Relaxed surfaces of WTe2 (R-3m)

Miller indices refer to the conventional cell with roughly a = 3.5 Å, c = 43.2 Å. A slab's termination, or an adsorbate's site, needn't be the most stable one. Unless it was free, the lattice is the bulk crystal's, which may come from another functional.

A (0001) slab (4 Te and 2 W atoms), relaxed in r2SCAN+rVV10:
6
Lattice="3.541 0 0 -1.7705 3.0666 0 0 0 25.642" pbc="T T F"
Te 0 0 7.368
W 0 2.044 9.165
Te 0 0 10.962
Te 1.771 1.022 14.68
W 0 2.044 16.477
Te 1.771 1.022 18.274
